Relaxed point defects in HfVB4 (P6/mmm)

Each is one defect in a periodic cell, named by the atoms that it adds and removes. Nearby atoms may have rearranged, and its site needn't be the most stable one. Unless it was free, the lattice is the bulk crystal's, which may come from another functional.

Ca in place of one Hf atom (B64CaHf15V16), relaxed in r2SCAN:
96
Lattice="1.5323 7.9619 -6.5003 1.5323 7.9619 6.5003 7.6613 -2.654 6.5003" pbc="T T T"
B 1.533 6.188 -4.722
B 3.068 7.074 -4.722
V 3.067 5.303 -3.239
V 1.532 7.962 -3.221
B 1.531 4.419 -1.751
B 4.601 6.191 -1.751
B 6.129 7.077 -1.757
B 3.064 12.385 -1.757
B 1.534 6.191 -1.745
B 3.065 7.075 -1.745
B 3.067 8.848 -1.745
B 4.597 9.731 -1.747
Ca 0 0 0
Hf 1.531 2.651 0
Hf 4.597 2.654 0
Hf 3.067 5.304 0
Hf 6.132 5.307 0
Hf 1.532 7.962 0
Hf 4.6 7.96 0
Hf 3.065 10.62 0
B 1.534 6.191 1.745
B 3.065 7.075 1.745
B 3.067 8.848 1.745
B 4.597 9.731 1.747
B 1.538 0.888 1.779
B 4.596 0.887 1.752
B 3.065 1.77 1.759
B 6.128 1.771 1.752
B 3.066 3.537 1.752
B 6.129 3.538 1.759
B 1.531 4.419 1.751
B 4.598 4.421 1.752
B 7.656 4.42 1.779
B 4.601 6.191 1.751
B 7.658 6.196 1.778
B 6.129 7.077 1.757
B 9.193 7.082 1.778
B 6.132 8.846 1.75
B 7.66 9.729 1.75
B 4.598 11.503 1.75
B 3.064 12.385 1.757
B 6.126 12.386 1.75
V 3.067 5.303 3.239
V 1.532 7.962 3.221
V 4.605 7.962 3.241
V 3.068 10.623 3.241
V 6.129 10.616 3.246
V 3.073 0 3.259
V 7.657 2.647 3.259
V 1.536 2.661 3.259
V 4.597 2.654 3.255
V 6.121 5.308 3.259
V 7.658 7.967 3.261
B 7.662 0.884 4.744
B 1.533 6.188 4.722
B 4.597 6.193 4.744
B 3.068 7.074 4.722
B 6.125 7.078 4.75
B 3.07 8.85 4.721
B 6.128 8.848 4.749
B 9.195 8.851 4.75
B 4.597 9.731 4.741
B 7.66 9.733 4.749
B 4.598 11.499 4.749
B 7.661 11.5 4.741
B 6.13 12.383 4.749
B 9.188 12.382 4.721
B 4.6 0.884 4.75
B 6.128 1.767 4.75
B 3.065 3.541 4.75
B 6.129 3.538 4.753
B 4.594 4.424 4.75
B 7.659 4.422 4.755
B 7.661 6.195 4.755
B 9.192 7.078 4.755
Hf 6.132 -0.004 6.5
Hf 7.661 2.65 6.5
Hf 4.597 2.654 6.5
Hf 3.062 5.312 6.5
Hf 6.125 5.31 6.5
Hf 4.594 7.963 6.5
Hf 7.659 7.966 6.5
Hf 9.194 10.619 6.5
B 6.129 3.538 8.247
B 7.659 4.422 8.245
B 7.661 6.195 8.246
B 9.192 7.078 8.246
B 7.662 0.884 8.257
B 4.597 6.193 8.257
B 6.125 7.078 8.251
B 9.195 8.851 8.251
V 7.657 2.647 9.741
V 6.121 5.308 9.741
V 7.658 7.967 9.74
B 7.658 6.196 11.222
B 9.193 7.082 11.222

Ca in place of one V atom (B64CaHf16V15), relaxed in r2SCAN:
96
Lattice="1.5323 7.9619 -6.5003 1.5323 7.9619 6.5003 7.6613 -2.654 6.5003" pbc="T T T"
B 1.536 6.162 -4.81
B 3.094 7.062 -4.81
Ca 1.535 7.963 -3.249
B 1.534 4.424 -1.737
B 1.536 6.162 -1.689
B 4.601 6.194 -1.736
B 3.094 7.062 -1.689
B 6.129 7.081 -1.746
B 3.097 8.865 -1.69
B 4.602 9.734 -1.734
B 3.067 12.383 -1.746
Hf 1.541 2.662 -0.019
Hf 4.599 2.655 0
Hf 3.071 5.303 0.017
Hf 6.123 5.307 -0.018
Hf 1.535 7.963 0.031
Hf 4.608 7.966 0.021
Hf 3.073 10.624 0.021
B 1.565 0.903 1.692
B 4.6 0.891 1.748
B 3.07 1.772 1.736
B 6.127 1.773 1.748
B 3.071 3.538 1.748
B 6.129 3.539 1.736
B 1.535 4.421 1.748
B 4.599 4.42 1.748
B 7.634 4.408 1.692
B 4.603 6.192 1.748
B 7.637 6.211 1.691
B 6.131 7.079 1.739
B 9.195 7.111 1.691
B 3.067 12.386 1.738
B 1.538 6.19 1.762
B 3.069 7.074 1.761
B 6.133 8.85 1.752
B 3.071 8.85 1.765
B 4.602 9.734 1.754
B 7.662 9.732 1.752
B 4.602 11.502 1.752
B 6.13 12.385 1.752
V 3.077 0.002 3.251
V 6.126 0.012 3.251
V 7.659 2.648 3.251
V 1.54 2.663 3.251
V 4.599 2.655 3.251
V 3.073 5.299 3.251
V 6.123 5.309 3.251
V 1.535 7.963 3.251
V 4.598 7.961 3.251
V 7.659 7.972 3.251
V 3.064 10.617 3.251
V 6.132 10.617 3.251
V 4.605 13.262 3.251
B 1.538 6.19 4.741
B 3.069 7.074 4.741
B 6.133 8.849 4.75
B 3.071 8.85 4.737
B 4.602 9.734 4.748
B 4.602 11.502 4.75
B 7.661 11.5 4.749
B 9.192 12.384 4.737
B 4.6 0.89 4.754
B 7.664 0.89 4.754
B 6.128 1.773 4.754
B 3.071 3.538 4.754
B 6.129 3.538 4.766
B 4.599 4.42 4.754
B 7.634 4.408 4.81
B 4.603 6.192 4.754
B 7.637 6.211 4.812
B 6.131 7.079 4.764
B 9.195 7.111 4.812
B 9.197 8.849 4.764
B 7.662 9.732 4.75
B 6.13 12.385 4.75
Hf 6.128 0.008 6.485
Hf 7.658 2.649 6.521
Hf 4.599 2.655 6.502
Hf 3.071 5.303 6.485
Hf 6.123 5.307 6.521
Hf 1.535 7.963 6.471
Hf 4.608 7.966 6.481
Hf 7.66 7.97 6.517
Hf 9.19 10.611 6.482
B 7.664 0.887 8.239
B 4.6 6.194 8.239
B 6.128 7.081 8.248
B 9.196 8.852 8.248
B 6.129 3.539 8.254
B 7.66 4.422 8.266
B 7.662 6.199 8.262
B 9.193 7.082 8.262
V 7.666 2.655 9.751
V 6.133 5.311 9.751
B 7.662 6.198 11.241
B 9.193 7.082 11.241

Ca in place of one B atom (B63CaHf16V16, net moment 1.6 μB), relaxed in r2SCAN:
96
Lattice="1.5323 7.9619 -6.5003 1.5323 7.9619 6.5003 7.6613 -2.654 6.5003" pbc="T T T"
B 1.535 6.153 -4.796
B 3.086 7.038 -4.775
V 3.052 5.301 -3.25
V 1.544 7.591 -3.192
B 4.593 6.188 -1.762
B 6.128 7.07 -1.756
B 3.056 8.856 -1.797
B 1.525 4.4 -1.737
B 1.538 6.145 -1.71
B 3.077 7.064 -1.735
B 4.622 9.726 -1.733
B 3.073 12.409 -1.733
Hf 6.085 5.282 -0.053
Hf 1.534 2.655 0.001
Hf 3.064 5.31 -0.001
Hf 1.533 7.965 -0.004
Hf 4.588 7.963 -0.012
Hf 3.071 10.62 -0.003
B 1.729 0.768 1.615
B 7.453 6.072 1.583
B 4.628 0.878 1.749
B 3.104 1.766 1.733
B 6.121 3.511 1.738
B 3.092 3.555 1.717
B 4.609 4.43 1.733
B 7.643 4.387 1.717
B 1.549 4.459 1.733
B 1.542 6.223 1.749
B 4.569 6.199 1.738
B 6.089 7.08 1.717
B 3.061 8.853 1.743
B 6.096 8.868 1.704
B 4.58 9.742 1.733
B 7.638 9.77 1.725
B 4.598 11.501 1.748
B 3.065 12.366 1.733
B 6.128 12.384 1.748
B 6.137 1.758 1.751
B 3.059 7.09 1.751
Ca 9.175 7.066 2.524
V 3.082 -0.013 3.236
V 7.679 2.645 3.247
V 6.117 5.301 3.225
V 4.598 7.982 3.247
V 3.06 10.613 3.249
V 4.605 2.656 3.252
V 1.845 2.834 3.32
V 3.07 5.314 3.252
V 7.346 8.157 3.308
V 6.116 10.608 3.251
B 7.658 0.884 4.748
B 6.136 1.77 4.743
B 6.131 3.54 4.737
B 4.599 6.193 4.737
B 7.681 6.204 4.697
B 3.068 7.083 4.743
B 3.062 8.844 4.748
B 9.198 8.835 4.703
B 7.655 11.499 4.738
B 6.114 12.376 4.736
B 9.187 12.388 4.744
B 4.611 0.878 4.754
B 3.114 3.567 4.795
B 4.618 4.435 4.753
B 7.653 4.416 4.757
B 1.534 6.208 4.754
B 6.118 7.074 4.757
B 6.09 8.875 4.79
B 4.573 9.737 4.763
B 7.656 9.749 4.765
B 4.586 11.494 4.756
B 9.201 7.081 4.864
Hf 6.117 0.002 6.488
Hf 4.602 2.665 6.496
Hf 7.66 2.693 6.47
Hf 3.077 5.307 6.496
Hf 6.133 5.31 6.493
Hf 4.629 7.941 6.47
Hf 7.664 7.962 6.496
Hf 6.131 10.614 6.5
Hf 9.19 10.608 6.488
B 7.658 1.113 8.115
B 6.117 3.565 8.241
B 7.66 4.429 8.246
B 4.614 6.169 8.241
B 7.666 6.195 8.241
B 6.133 7.074 8.246
B 9.192 7.077 8.249
B 9.198 8.84 8.243
V 7.659 2.676 9.737
V 6.14 5.314 9.743
V 9.177 5.319 9.749
V 7.663 7.942 9.749
B 7.654 6.188 11.25
B 9.187 7.074 11.275
Hf 9.189 5.297 12.989

In in place of one Hf atom (B64Hf15InV16), relaxed in r2SCAN:
96
Lattice="1.5323 7.9619 -6.5003 1.5323 7.9619 6.5003 7.6613 -2.654 6.5003" pbc="T T T"
B 1.535 6.191 -4.691
B 3.07 7.078 -4.691
V 3.072 5.301 -3.236
V 1.534 7.963 -3.193
B 1.535 4.417 -1.742
B 1.536 6.189 -1.734
B 4.606 6.19 -1.742
B 3.071 7.075 -1.734
B 6.135 7.077 -1.749
B 3.072 8.851 -1.735
B 4.602 9.734 -1.74
B 3.067 12.39 -1.749
In 0.003 0.001 0.001
Hf 1.526 2.637 0.001
Hf 4.599 2.655 0.001
Hf 3.071 5.303 0.001
Hf 6.152 5.308 0.001
Hf 1.535 7.963 0.001
Hf 4.609 7.96 0.001
Hf 3.069 10.627 0.001
B 4.596 0.889 1.746
B 6.131 1.775 1.746
B 3.068 3.536 1.746
B 1.535 4.417 1.744
B 4.602 4.422 1.746
B 1.536 6.189 1.736
B 4.606 6.19 1.744
B 3.071 7.075 1.736
B 6.136 8.846 1.745
B 3.072 8.851 1.737
B 4.602 9.734 1.742
B 7.663 9.728 1.745
B 4.6 11.507 1.745
B 6.127 12.388 1.745
B 1.54 0.889 1.81
B 3.067 1.771 1.756
B 6.132 3.54 1.756
B 7.659 4.422 1.81
B 7.662 6.195 1.809
B 6.135 7.077 1.751
B 9.196 7.081 1.809
B 3.067 12.39 1.751
V 3.072 5.301 3.238
V 1.534 7.963 3.195
V 4.618 7.961 3.239
V 3.074 10.635 3.239
V 6.132 10.617 3.247
V 9.189 10.6 3.239
V 7.645 13.274 3.239
V 3.086 -0.001 3.263
V 7.657 2.638 3.263
V 1.542 2.673 3.263
V 4.599 2.655 3.255
V 6.113 5.312 3.263
V 7.659 7.972 3.264
B 1.535 6.191 4.693
B 3.07 7.078 4.693
B 3.072 8.851 4.692
B 4.599 9.733 4.746
B 7.664 11.502 4.746
B 9.191 12.384 4.692
B 4.604 0.884 4.757
B 7.664 0.882 4.751
B 6.131 1.766 4.757
B 3.068 3.545 4.757
B 6.129 3.539 4.761
B 4.595 4.427 4.757
B 7.659 4.422 4.766
B 4.596 6.196 4.751
B 7.66 6.197 4.766
B 6.125 7.082 4.759
B 9.195 7.084 4.766
B 6.129 8.851 4.756
B 9.196 8.855 4.758
B 7.663 9.737 4.756
B 4.6 11.498 4.756
B 6.135 12.384 4.756
Hf 6.144 -0.02 6.501
Hf 7.662 2.646 6.501
Hf 4.599 2.655 6.501
Hf 3.055 5.331 6.501
Hf 6.122 5.313 6.501
Hf 4.579 7.965 6.501
Hf 7.66 7.97 6.501
Hf 9.205 10.636 6.501
B 6.129 3.539 8.242
B 7.659 4.422 8.236
B 7.66 6.197 8.237
B 6.125 7.082 8.244
B 9.195 7.084 8.237
B 9.196 8.855 8.244
B 7.664 0.882 8.251
B 4.596 6.196 8.251
V 7.659 7.971 9.738
B 7.662 6.195 11.193
B 9.196 7.081 11.193

In in place of one V atom (B64Hf16InV15, net moment 1.3 μB), relaxed in r2SCAN:
96
Lattice="1.5323 7.9619 -6.5003 1.5323 7.9619 6.5003 7.6613 -2.654 6.5003" pbc="T T T"
B 1.532 6.162 -4.829
B 3.091 7.062 -4.829
In 1.532 7.962 -3.25
B 1.532 4.424 -1.738
B 1.532 6.162 -1.671
B 4.596 6.193 -1.738
B 3.091 7.062 -1.671
B 6.125 7.08 -1.745
B 3.094 8.863 -1.673
B 4.599 9.733 -1.735
B 3.065 12.38 -1.745
Hf 1.538 2.66 -0.022
Hf 4.597 2.654 0.002
Hf 3.068 5.302 0.015
Hf 6.12 5.306 -0.022
Hf 4.605 7.964 0.022
Hf 3.071 10.622 0.022
Hf 1.532 7.962 0.059
B 1.561 0.901 1.673
B 4.596 0.89 1.744
B 3.067 1.771 1.735
B 6.124 1.773 1.744
B 3.069 3.535 1.744
B 6.127 3.537 1.735
B 1.533 4.418 1.745
B 4.597 4.418 1.744
B 7.632 4.407 1.673
B 4.601 6.19 1.745
B 7.635 6.208 1.671
B 6.13 7.077 1.738
B 9.194 7.108 1.671
B 6.13 8.847 1.749
B 7.661 9.73 1.749
B 4.597 11.501 1.749
B 3.065 12.386 1.738
B 6.128 12.385 1.749
B 1.535 6.186 1.763
B 3.069 7.071 1.763
B 3.069 8.849 1.767
B 4.601 9.734 1.751
V 3.075 0 3.25
V 6.12 0.015 3.25
V 7.656 2.644 3.25
V 1.537 2.664 3.25
V 4.597 2.654 3.25
V 3.073 5.293 3.25
V 6.118 5.308 3.25
V 1.532 7.962 3.25
V 4.597 7.961 3.25
V 7.656 7.971 3.25
V 3.064 10.617 3.25
V 6.129 10.616 3.25
V 4.602 13.261 3.25
B 1.535 6.186 4.737
B 3.069 7.071 4.737
B 3.069 8.849 4.733
B 4.601 9.734 4.749
B 7.657 11.498 4.749
B 9.189 12.382 4.733
B 4.596 0.89 4.757
B 7.661 0.89 4.755
B 6.124 1.773 4.757
B 3.069 3.535 4.757
B 6.127 3.537 4.766
B 4.597 4.418 4.757
B 7.632 4.407 4.827
B 4.601 6.19 4.755
B 7.635 6.208 4.829
B 6.13 7.077 4.762
B 9.194 7.108 4.829
B 6.13 8.847 4.752
B 9.193 8.846 4.762
B 7.661 9.73 4.752
B 4.597 11.501 4.752
B 6.128 12.385 4.752
Hf 1.532 7.962 6.442
Hf 6.126 0.006 6.485
Hf 7.655 2.648 6.522
Hf 4.597 2.654 6.498
Hf 3.068 5.302 6.485
Hf 6.12 5.306 6.522
Hf 4.605 7.964 6.479
Hf 7.658 7.968 6.515
Hf 9.187 10.609 6.479
B 7.661 0.884 8.238
B 4.596 6.193 8.238
B 6.125 7.08 8.246
B 9.193 8.851 8.246
B 6.125 3.536 8.252
B 7.656 4.42 8.268
B 7.657 6.198 8.263
B 9.191 7.084 8.263
V 7.662 2.653 9.75
V 6.129 5.309 9.75
B 7.657 6.198 11.238
B 9.191 7.084 11.238

In in place of one B atom (B63Hf16InV16, net moment 0.1 μB), relaxed in r2SCAN:
96
Lattice="1.5323 7.9619 -6.5003 1.5323 7.9619 6.5003 7.6613 -2.654 6.5003" pbc="T T T"
B 1.533 6.175 -4.771
B 3.092 7.026 -4.758
V 3.044 5.31 -3.243
V 1.525 7.717 -3.165
B 4.595 6.186 -1.754
B 3.069 8.847 -1.767
B 1.532 4.417 -1.748
B 1.536 6.167 -1.712
B 3.073 7.068 -1.737
B 6.126 7.07 -1.75
B 4.612 9.729 -1.732
B 3.07 12.399 -1.732
Hf 1.582 2.683 -0.064
Hf 3.067 5.316 0
Hf 6.099 5.291 -0.031
Hf 4.584 7.965 -0.007
Hf 3.065 10.616 -0.01
B 1.775 0.743 1.719
B 4.634 0.876 1.747
B 3.122 1.767 1.742
B 3.074 3.544 1.73
B 6.114 3.507 1.748
B 4.598 4.424 1.742
B 7.634 4.371 1.739
B 1.559 4.474 1.742
B 7.418 6.052 1.715
B 1.543 6.229 1.747
B 4.562 6.195 1.748
B 6.07 7.079 1.739
B 3.062 8.853 1.749
B 6.114 8.856 1.73
B 4.584 9.738 1.74
B 7.631 9.78 1.742
B 3.064 12.371 1.74
B 6.139 1.755 1.753
B 3.057 7.093 1.753
B 4.596 11.5 1.751
B 6.127 12.384 1.753
In 9.195 7.078 1.942
V 3.108 -0.02 3.263
V 4.586 2.657 3.262
V 7.687 2.654 3.258
V 1.749 2.779 3.338
V 3.062 5.297 3.262
V 6.092 5.287 3.26
V 4.61 7.984 3.258
V 7.445 8.079 3.335
V 3.067 10.617 3.251
V 6.121 10.597 3.257
B 4.601 0.886 4.747
B 7.66 0.887 4.746
B 6.13 1.775 4.741
B 6.123 3.536 4.748
B 1.536 6.196 4.747
B 4.591 6.189 4.748
B 7.659 6.191 4.733
B 3.07 7.075 4.741
B 9.196 7.078 4.687
B 3.066 8.844 4.746
B 9.196 8.85 4.733
B 4.602 11.504 4.741
B 7.655 11.503 4.746
B 6.124 12.382 4.741
B 3.094 3.556 4.795
B 4.603 4.427 4.763
B 7.649 4.416 4.764
B 6.117 7.071 4.764
B 6.108 8.862 4.788
B 4.591 9.734 4.753
B 7.658 9.743 4.764
B 9.186 12.386 4.75
Hf 6.078 0.027 6.435
Hf 1.531 7.904 6.435
Hf 4.595 2.663 6.503
Hf 7.66 2.684 6.477
Hf 3.072 5.302 6.503
Hf 6.132 5.31 6.498
Hf 9.194 5.317 6.486
Hf 4.622 7.945 6.477
Hf 7.67 7.958 6.486
Hf 6.137 10.614 6.5
Hf 9.189 10.603 6.494
B 7.66 1.166 8.219
B 6.116 3.568 8.247
B 7.662 4.434 8.244
B 4.616 6.166 8.247
B 7.668 6.196 8.24
B 6.139 7.073 8.244
B 9.195 7.078 8.244
B 9.198 8.841 8.249
V 7.665 2.702 9.763
V 6.145 5.317 9.751
V 9.174 5.315 9.754
V 7.658 7.942 9.754
B 7.657 6.19 11.253
B 9.192 7.076 11.253

Sn in place of one Hf atom (B64Hf15SnV16, net moment 0.2 μB), relaxed in r2SCAN:
96
Lattice="1.5323 7.9619 -6.5003 1.5323 7.9619 6.5003 7.6613 -2.654 6.5003" pbc="T T T"
B 1.534 6.191 -4.675
B 3.071 7.078 -4.675
V 3.075 5.296 -3.232
V 1.535 7.963 -3.192
B 1.535 4.416 -1.739
B 1.535 6.187 -1.731
B 4.606 6.189 -1.739
B 3.073 7.075 -1.731
B 6.137 7.076 -1.747
B 3.073 8.851 -1.731
B 4.603 9.735 -1.737
B 3.068 12.393 -1.747
Sn 0.003 0.001 0.001
Hf 1.523 2.63 0.001
Hf 4.6 2.656 0.001
Hf 3.072 5.301 0.001
Hf 6.159 5.307 0.001
Hf 1.535 7.963 0.001
Hf 4.612 7.959 0.001
Hf 3.069 10.63 0.001
B 4.596 0.889 1.744
B 6.131 1.775 1.744
B 3.068 3.535 1.744
B 1.535 4.416 1.74
B 4.603 4.422 1.744
B 1.535 6.187 1.733
B 4.606 6.189 1.741
B 3.073 7.075 1.733
B 6.137 7.076 1.749
B 6.138 8.846 1.742
B 3.073 8.851 1.733
B 4.603 9.735 1.739
B 7.663 9.727 1.742
B 4.6 11.508 1.742
B 3.068 12.393 1.749
B 6.126 12.389 1.742
B 1.541 0.89 1.826
B 3.066 1.77 1.755
B 6.133 3.541 1.755
B 7.657 4.421 1.826
B 7.661 6.195 1.825
B 9.197 7.082 1.825
V 6.124 0.014 3.233
V 3.075 5.296 3.233
V 1.535 7.963 3.194
V 4.624 7.96 3.234
V 3.077 10.64 3.234
V 6.132 10.617 3.246
V 9.186 10.594 3.235
V 7.639 13.274 3.235
V 3.092 -0.001 3.268
V 7.654 2.632 3.267
V 1.545 2.679 3.268
V 4.599 2.655 3.256
V 6.107 5.312 3.268
V 7.656 7.976 3.269
B 1.534 6.191 4.677
B 3.071 7.078 4.677
B 3.074 8.852 4.676
B 4.599 9.732 4.747
B 7.665 11.502 4.747
B 9.19 12.383 4.677
B 4.605 0.884 4.76
B 7.664 0.88 4.753
B 6.131 1.765 4.76
B 3.068 3.546 4.76
B 6.128 3.538 4.764
B 4.594 4.427 4.76
B 7.658 4.421 4.769
B 4.594 6.197 4.753
B 7.658 6.198 4.77
B 6.124 7.084 4.762
B 9.196 7.085 4.769
B 6.128 8.851 4.758
B 9.196 8.857 4.762
B 7.663 9.737 4.758
B 4.6 11.497 4.758
B 6.135 12.383 4.758
Hf 6.148 -0.027 6.501
Hf 7.661 2.643 6.501
Hf 4.599 2.655 6.501
Hf 3.051 5.338 6.501
Hf 6.119 5.314 6.501
Hf 4.572 7.966 6.501
Hf 7.659 7.972 6.501
Hf 9.208 10.643 6.501
B 7.664 0.88 8.249
B 6.128 3.538 8.239
B 7.658 4.421 8.233
B 4.594 6.197 8.249
B 7.658 6.198 8.233
B 6.124 7.084 8.241
B 9.196 7.085 8.233
B 9.195 8.857 8.241
B 7.661 6.195 11.178
B 9.197 7.082 11.178

Sn in place of one V atom (B64Hf16SnV15, net moment 1.4 μB), relaxed in r2SCAN:
96
Lattice="1.5323 7.9619 -6.5003 1.5323 7.9619 6.5003 7.6613 -2.654 6.5003" pbc="T T T"
B 1.531 6.167 -4.829
B 3.087 7.065 -4.829
Sn 1.532 7.962 -3.25
B 1.533 4.424 -1.74
B 1.531 6.167 -1.671
B 4.596 6.192 -1.74
B 3.087 7.065 -1.671
B 6.125 7.081 -1.745
B 3.088 8.86 -1.673
B 4.599 9.733 -1.736
B 3.066 12.38 -1.745
Hf 1.538 2.661 -0.023
Hf 4.597 2.654 0.003
Hf 3.068 5.302 0.016
Hf 6.12 5.306 -0.023
Hf 4.606 7.963 0.023
Hf 3.071 10.623 0.023
Hf 1.532 7.962 0.073
B 1.556 0.898 1.673
B 4.596 0.89 1.742
B 3.067 1.771 1.736
B 6.125 1.773 1.742
B 3.069 3.535 1.742
B 6.127 3.537 1.736
B 1.533 4.418 1.745
B 4.598 4.418 1.742
B 7.638 4.41 1.673
B 4.601 6.189 1.745
B 7.639 6.204 1.671
B 6.13 7.077 1.74
B 9.194 7.102 1.671
B 6.13 8.846 1.748
B 7.661 9.73 1.748
B 4.597 11.502 1.748
B 3.065 12.385 1.74
B 6.128 12.385 1.748
B 1.535 6.185 1.764
B 3.07 7.071 1.764
B 3.07 8.85 1.768
B 4.601 9.734 1.752
V 3.079 -0.001 3.25
V 6.12 0.015 3.25
V 7.655 2.641 3.25
V 1.539 2.667 3.25
V 4.597 2.654 3.25
V 3.073 5.293 3.25
V 6.115 5.309 3.25
V 1.532 7.962 3.25
V 4.6 7.961 3.25
V 7.655 7.973 3.25
V 3.065 10.619 3.25
V 6.129 10.616 3.25
V 9.193 10.613 3.25
V 4.603 13.259 3.25
V 7.659 13.271 3.25
B 1.535 6.185 4.736
B 3.07 7.071 4.736
B 3.07 8.85 4.732
B 4.601 9.734 4.748
B 7.657 11.498 4.748
B 9.188 12.382 4.732
B 4.596 0.89 4.758
B 7.66 0.89 4.755
B 6.125 1.773 4.758
B 3.069 3.535 4.758
B 6.127 3.537 4.764
B 4.598 4.418 4.758
B 7.638 4.41 4.828
B 4.601 6.189 4.755
B 7.639 6.204 4.829
B 6.13 7.077 4.76
B 9.194 7.102 4.829
B 6.13 8.846 4.753
B 9.193 8.846 4.76
B 7.661 9.73 4.753
B 4.597 11.502 4.753
B 6.128 12.385 4.753
Hf 1.532 7.962 6.427
Hf 6.126 0.006 6.485
Hf 7.655 2.647 6.523
Hf 4.597 2.654 6.498
Hf 3.068 5.302 6.485
Hf 6.12 5.306 6.523
Hf 4.606 7.963 6.477
Hf 7.658 7.968 6.516
Hf 9.187 10.608 6.477
B 7.661 0.884 8.24
B 4.596 6.192 8.24
B 6.125 7.081 8.246
B 9.192 8.852 8.246
B 6.125 3.536 8.252
B 7.656 4.42 8.268
B 7.656 6.198 8.265
B 9.191 7.084 8.265
B 7.656 6.198 11.236
B 9.191 7.084 11.236

Sn in place of one B atom (B63Hf16SnV16, net moment 0.3 μB), relaxed in r2SCAN:
96
Lattice="1.5323 7.9619 -6.5003 1.5323 7.9619 6.5003 7.6613 -2.654 6.5003" pbc="T T T"
B 1.533 6.172 -4.775
B 3.093 7.022 -4.761
V 3.045 5.308 -3.243
V 1.529 7.709 -3.164
B 4.595 6.186 -1.753
B 6.126 7.07 -1.751
B 3.07 8.846 -1.76
B 1.533 4.416 -1.748
B 1.535 6.164 -1.707
B 3.075 7.067 -1.733
B 4.612 9.73 -1.73
B 3.071 12.399 -1.73
Hf 1.582 2.683 -0.068
Hf 3.067 5.316 -0.001
Hf 6.1 5.291 -0.034
Hf 4.584 7.965 -0.007
Hf 3.065 10.616 -0.007
B 1.779 0.74 1.716
B 4.633 0.876 1.746
B 3.126 1.77 1.74
B 3.077 3.546 1.726
B 6.114 3.508 1.746
B 4.599 4.425 1.741
B 7.634 4.367 1.736
B 1.563 4.477 1.74
B 7.413 6.049 1.712
B 1.543 6.228 1.746
B 4.563 6.195 1.746
B 6.067 7.082 1.736
B 3.062 8.853 1.748
B 6.111 8.857 1.725
B 4.584 9.739 1.739
B 7.628 9.783 1.739
B 3.065 12.371 1.739
B 6.139 1.756 1.752
B 3.058 7.092 1.752
B 4.596 11.5 1.751
B 6.127 12.384 1.752
Sn 9.195 7.078 1.95
V 3.106 -0.02 3.265
V 4.586 2.658 3.262
V 7.687 2.652 3.258
V 1.756 2.783 3.339
V 3.062 5.297 3.262
V 6.093 5.287 3.264
V 4.608 7.985 3.258
V 7.44 8.085 3.336
V 3.067 10.617 3.251
V 6.12 10.599 3.257
B 4.6 0.887 4.745
B 7.659 0.886 4.743
B 6.13 1.775 4.74
B 6.123 3.536 4.749
B 1.536 6.195 4.745
B 4.591 6.189 4.749
B 7.658 6.191 4.74
B 3.07 7.075 4.74
B 9.195 7.078 4.702
B 3.065 8.844 4.743
B 9.196 8.852 4.74
B 4.602 11.504 4.739
B 7.655 11.503 4.747
B 6.124 12.382 4.74
B 9.186 12.386 4.749
B 3.096 3.557 4.8
B 4.604 4.428 4.764
B 7.65 4.416 4.767
B 6.117 7.071 4.767
B 6.106 8.864 4.793
B 4.591 9.735 4.752
B 7.658 9.745 4.767
Hf 6.078 0.028 6.431
Hf 1.531 7.904 6.431
Hf 4.595 2.663 6.502
Hf 7.659 2.683 6.476
Hf 3.072 5.302 6.502
Hf 6.132 5.31 6.498
Hf 9.194 5.316 6.489
Hf 4.621 7.945 6.476
Hf 7.669 7.958 6.489
Hf 6.137 10.614 6.5
Hf 9.19 10.603 6.493
B 7.659 1.171 8.217
B 6.116 3.568 8.246
B 7.662 4.434 8.243
B 4.616 6.166 8.246
B 7.667 6.196 8.24
B 6.138 7.072 8.243
B 9.195 7.078 8.244
B 9.197 8.841 8.249
V 7.665 2.7 9.766
V 6.143 5.316 9.751
V 9.176 5.314 9.754
V 7.658 7.944 9.754
B 9.192 7.076 11.246
B 7.657 6.19 11.25
